Relaxed structures from a DFT study of an interstitial N2 molecule in amorphous In-Ga oxide (In:Ga = 1:5)

They can include metastable forms and reference structures, such as a clean host or a free molecule. Learned potentials proposed many of the starting structures, and made any amorphous part.

A periodic cell (Ga60In12N2O108), relaxed in r2SCAN:
182
Lattice="12.9808 0 0 0 12.9808 0 0 0 12.9808" pbc="T T T"
O 6.422 9.901 0.087
Ga 0.96 10.382 0.122
O 12.703 11.774 0.141
N 2.705 12.137 0.114
N 2.247 0.097 0.435
O 10.543 8.339 0.489
O 8.353 0.693 0.63
O 11.98 4.664 0.698
Ga 0.709 7.333 0.659
O 4.467 2.113 0.794
O 2.526 7.351 0.803
O 0.065 1.864 0.881
O 1.986 3.616 0.937
Ga 5.904 6.219 1.032
O 7.634 3.832 1.075
O 9.127 10.845 1.075
Ga 12.552 0.125 1.405
O 5.169 7.919 1.367
In 10.887 2.884 1.546
Ga 3.843 3.745 1.454
In 10.794 6.436 1.507
Ga 7.688 2.069 1.667
Ga 5.123 0.389 1.76
O 10.83 0.653 1.766
O 1.512 10.259 1.833
Ga 9.35 12.55 1.798
Ga 10.143 9.491 1.858
Ga 5.85 9.78 1.858
O 7.467 6.276 2.02
O 4.73 5.282 2.176
O 12.792 6.923 2.169
Ga 3.494 8.043 2.235
O 6.004 11.716 2.226
Ga 0.784 3.308 2.398
O 10.062 4.789 2.509
O 4.073 9.823 2.499
O 6.352 1.417 2.734
O 3.556 12.874 2.726
Ga 8.124 4.665 2.872
O 11.046 10.652 2.929
Ga 2.846 11.13 2.895
O 0.325 12.512 2.933
O 8.971 2.548 2.957
O 9.889 7.975 3.013
O 12.043 2.984 3.266
O 3.577 3.185 3.303
O 7.105 9.595 3.278
O 1.149 4.841 3.496
O 8.649 12.251 3.501
O 1.342 1.972 3.571
In 7.789 7.604 3.645
In 0.041 10.447 3.581
Ga 6.997 11.477 3.74
O 6.539 3.989 3.827
Ga 0.833 6.868 3.812
O 2.599 7.511 3.752
Ga 3.039 1.361 3.859
Ga 5.234 5.306 3.974
O 12.735 8.441 4.288
In 12.673 0.908 4.4
In 11.178 4.556 4.355
O 8.502 5.731 4.36
O 5.862 6.984 4.439
O 1.968 10.518 4.386
Ga 6.233 2.299 4.483
Ga 2.502 4.145 4.576
Ga 10.971 8.076 4.613
Ga 9.322 1.93 4.673
In 10.178 11.576 4.844
O 10.639 0.727 4.863
O 4.667 1.426 4.941
O 2.642 0.035 5.229
O 3.837 5.295 5.209
O 12.256 11.624 5.303
O 6.195 12.045 5.334
O 7.694 1.574 5.412
O 11.028 6.379 5.367
O 10.101 9.459 5.415
O 9.736 3.567 5.573
O 1.085 6.279 5.634
Ga 4.438 12.609 5.708
O 8.052 7.781 5.947
O 2.431 2.948 6.027
In 2.982 7.176 5.991
O 12.247 3.987 6.208
Ga 6.242 7.303 6.238
Ga 2.219 10.46 6.182
In 8.91 5.782 6.331
O 0.288 1.192 6.362
O 3.987 10.863 6.359
O 5.907 3.066 6.481
O 8.797 11.383 6.493
Ga 8.625 9.459 6.577
Ga 4.124 2.562 6.718
O 1.67 8.795 6.745
O 4.715 8.107 6.796
Ga 1.946 0.486 6.91
Ga 12.92 5.599 6.876
Ga 7.026 11.721 7.043
O 6.834 5.782 7.135
O 6.795 9.804 7.065
Ga 12.57 11.645 7.09
Ga 7.52 2.011 7.246
O 4.025 0.704 7.349
Ga 0.567 2.784 7.33
Ga 10.61 3.402 7.277
O 1.411 11.708 7.33
Ga 4.942 9.811 7.625
O 9.419 1.954 7.653
O 12.105 9.941 7.763
Ga 0.206 8.477 7.853
O 7.029 0.391 8.003
Ga 5.893 4.45 7.996
O 1.007 4.475 8.034
O 10.054 5.099 7.952
O 12.181 6.879 7.986
O 2.841 6.583 8.131
O 4.1 3.828 8.152
O 9.26 9.153 8.325
O 11.452 12.496 8.251
O 1.74 1.624 8.445
O 11.938 2.637 8.388
O 5.57 11.406 8.46
O 7.154 3.216 8.65
Ga 2.654 4.848 8.712
Ga 10.201 0.757 8.812
In 10.476 10.716 8.928
Ga 4.544 12.837 8.921
O 3.541 9.511 8.965
Ga 10.851 6.215 9.347
Ga 2.82 7.871 9.407
O 9.107 12.307 9.419
O 0.99 8.371 9.556
Ga 8.227 8.515 9.653
O 2.935 12.354 9.741
O 5.724 5.308 9.751
Ga 7.298 12.95 9.861
O 8.967 6.788 10.04
O 6.544 7.999 10
Ga 1.762 0.787 10.083
Ga 11.854 2.942 10.188
O 5.424 0.573 10.321
O 10.547 1.698 10.394
Ga 7.103 2.974 10.444
Ga 2.979 10.616 10.375
O 11.445 4.803 10.457
O 2.84 4.88 10.541
Ga 7.169 6.154 10.588
O 11.422 7.591 10.639
O 11.679 10.496 10.664
O 0.149 0.512 10.825
O 7.924 1.417 10.898
Ga 12.796 8.95 10.88
Ga 4.589 4.561 11.022
O 7.919 4.463 11.115
O 3.526 7.54 11.096
O 7.198 11.555 11.075
O 9.02 9.165 11.199
O 5.45 2.983 11.268
O 0.291 3.274 11.345
O 1.429 10.419 11.311
Ga 12.064 12.167 11.414
O 2.7 1.701 11.479
O 4.42 10.324 11.463
Ga 9.957 7.651 11.809
In 5.382 8.431 11.791
Ga 9.463 1.263 11.941
Ga 4.595 1.468 11.934
Ga 12.558 4.894 11.979
In 8.924 11.008 12.03
O 10.31 12.574 11.999
Ga 2.757 6.188 12.148
O 0.874 6.189 12.157
Ga 5.739 11.384 12.157
O 6.414 6.624 12.262
Ga 1.356 2.426 12.603
O 9.889 2.907 12.715
Ga 8.796 4.425 12.697
O 9.631 6.043 12.737
O 0.078 8.796 12.736
O 4.151 5.084 12.763
O 5.174 12.919 12.913

A periodic cell (Ga60In12N2O108), relaxed in HSE06:
182
Lattice="12.9808 0 0 0 12.9808 0 0 0 12.9808" pbc="T T T"
O 6.359 9.878 0.099
Ga 0.948 10.381 0.116
O 12.709 11.784 0.128
N 2.736 12.124 0.107
N 2.247 0.062 0.427
O 10.567 8.324 0.503
O 8.359 0.697 0.637
O 11.946 4.676 0.673
Ga 0.715 7.333 0.659
O 4.469 2.108 0.788
O 2.531 7.37 0.798
O 0.059 1.849 0.874
O 1.973 3.595 0.954
O 7.66 3.83 1.097
Ga 5.93 6.252 1.066
O 9.146 10.841 1.052
Ga 12.54 0.123 1.403
Ga 3.842 3.74 1.433
In 10.905 2.886 1.546
In 10.797 6.427 1.511
O 5.178 7.911 1.467
Ga 7.707 2.069 1.68
Ga 5.124 0.386 1.765
O 10.821 0.653 1.754
O 1.487 10.287 1.829
Ga 9.349 12.542 1.795
Ga 10.142 9.485 1.855
Ga 5.827 9.772 1.88
O 7.492 6.278 2.034
O 4.767 5.253 2.153
O 12.802 6.898 2.16
Ga 3.479 8.056 2.245
O 5.992 11.71 2.243
Ga 0.806 3.304 2.43
O 10.075 4.792 2.523
O 4.041 9.84 2.484
O 6.358 1.419 2.726
O 3.549 12.884 2.724
Ga 8.136 4.662 2.885
O 11.039 10.64 2.932
Ga 2.826 11.146 2.889
O 0.288 12.515 2.939
O 8.982 2.55 2.971
O 9.874 7.98 3.011
O 12.052 3.002 3.259
O 3.568 3.182 3.288
O 7.092 9.589 3.29
O 1.165 4.837 3.515
O 8.65 12.222 3.492
O 1.338 1.951 3.577
In 0.027 10.455 3.581
In 7.79 7.603 3.653
Ga 6.993 11.466 3.745
O 6.548 3.982 3.839
Ga 0.826 6.875 3.812
O 2.586 7.522 3.754
Ga 3.044 1.368 3.866
Ga 5.245 5.301 3.959
O 12.718 8.445 4.254
In 12.665 0.906 4.401
In 11.17 4.552 4.363
O 8.504 5.731 4.372
O 5.883 6.965 4.44
O 1.947 10.546 4.38
Ga 6.25 2.288 4.481
Ga 2.528 4.148 4.573
Ga 10.962 8.078 4.604
Ga 9.33 1.927 4.681
O 10.638 0.715 4.844
In 10.17 11.566 4.843
O 4.682 1.428 4.937
O 2.66 0.045 5.237
O 3.841 5.317 5.184
O 11.026 6.38 5.348
O 12.236 11.614 5.308
O 6.194 12.043 5.338
O 7.704 1.573 5.42
O 10.091 9.45 5.419
O 9.747 3.558 5.576
O 1.074 6.309 5.633
Ga 4.446 12.617 5.718
O 2.467 2.943 6.008
In 2.974 7.187 5.982
O 8.048 7.777 5.961
O 12.237 4 6.215
Ga 6.239 7.289 6.236
Ga 2.212 10.474 6.171
O 0.294 1.215 6.347
In 8.906 5.793 6.333
O 3.979 10.866 6.346
O 5.927 3.05 6.499
O 8.791 11.373 6.485
Ga 8.619 9.455 6.585
Ga 4.143 2.559 6.717
O 1.663 8.81 6.736
O 4.712 8.107 6.773
Ga 1.943 0.5 6.899
Ga 12.925 5.604 6.869
Ga 7.026 11.716 7.042
O 6.836 5.777 7.137
O 6.79 9.803 7.06
Ga 12.562 11.64 7.088
Ga 7.522 2.002 7.258
Ga 0.555 2.788 7.336
Ga 10.605 3.414 7.283
O 1.399 11.724 7.308
O 4.039 0.711 7.352
Ga 4.935 9.813 7.6
O 9.423 1.961 7.662
Ga 0.207 8.48 7.847
O 12.105 9.943 7.77
O 10.05 5.115 7.943
O 7.051 0.378 8.019
Ga 5.911 4.444 8.006
O 1.029 4.477 7.999
O 12.188 6.878 7.985
O 4.113 3.848 8.13
O 2.836 6.601 8.116
O 11.43 12.495 8.229
O 9.245 9.178 8.344
O 1.738 1.626 8.434
O 11.938 2.661 8.393
O 5.563 11.407 8.435
O 7.161 3.21 8.665
Ga 2.667 4.862 8.683
Ga 10.191 0.756 8.819
In 10.48 10.723 8.921
Ga 4.551 12.834 8.919
O 3.539 9.511 8.956
Ga 10.855 6.215 9.348
Ga 2.812 7.878 9.399
O 9.115 12.302 9.437
O 0.985 8.379 9.551
Ga 8.251 8.499 9.676
O 2.935 12.359 9.726
O 5.733 5.294 9.768
Ga 7.302 12.95 9.881
O 6.567 7.987 10.021
Ga 1.764 0.79 10.074
O 8.971 6.776 10.055
Ga 11.851 2.944 10.192
O 5.428 0.548 10.33
O 10.545 1.703 10.394
Ga 2.979 10.624 10.362
Ga 7.096 2.979 10.457
O 11.457 4.806 10.453
O 2.841 4.901 10.505
Ga 7.158 6.152 10.619
O 11.418 7.593 10.638
O 11.68 10.501 10.655
O 0.143 0.499 10.781
O 7.927 1.425 10.903
Ga 12.793 8.951 10.874
Ga 4.569 4.546 11.014
O 3.521 7.548 11.087
O 7.217 11.563 11.109
O 5.427 2.966 11.242
O 7.895 4.464 11.155
O 9.024 9.155 11.226
O 1.442 10.418 11.313
O 0.282 3.268 11.355
O 4.442 10.337 11.416
Ga 12.069 12.171 11.406
O 2.687 1.686 11.488
Ga 9.971 7.647 11.826
In 5.375 8.444 11.754
Ga 9.463 1.266 11.947
Ga 4.59 1.458 11.942
Ga 12.564 4.894 11.975
In 8.959 11.014 12.011
O 10.319 12.581 11.99
Ga 2.757 6.194 12.137
O 0.88 6.181 12.168
Ga 5.742 11.38 12.166
O 6.356 6.633 12.278
Ga 1.347 2.422 12.612
O 9.89 2.902 12.73
Ga 8.807 4.422 12.715
O 4.093 5.043 12.747
O 0.088 8.791 12.723
O 9.611 6.053 12.755
O 5.18 12.916 12.92
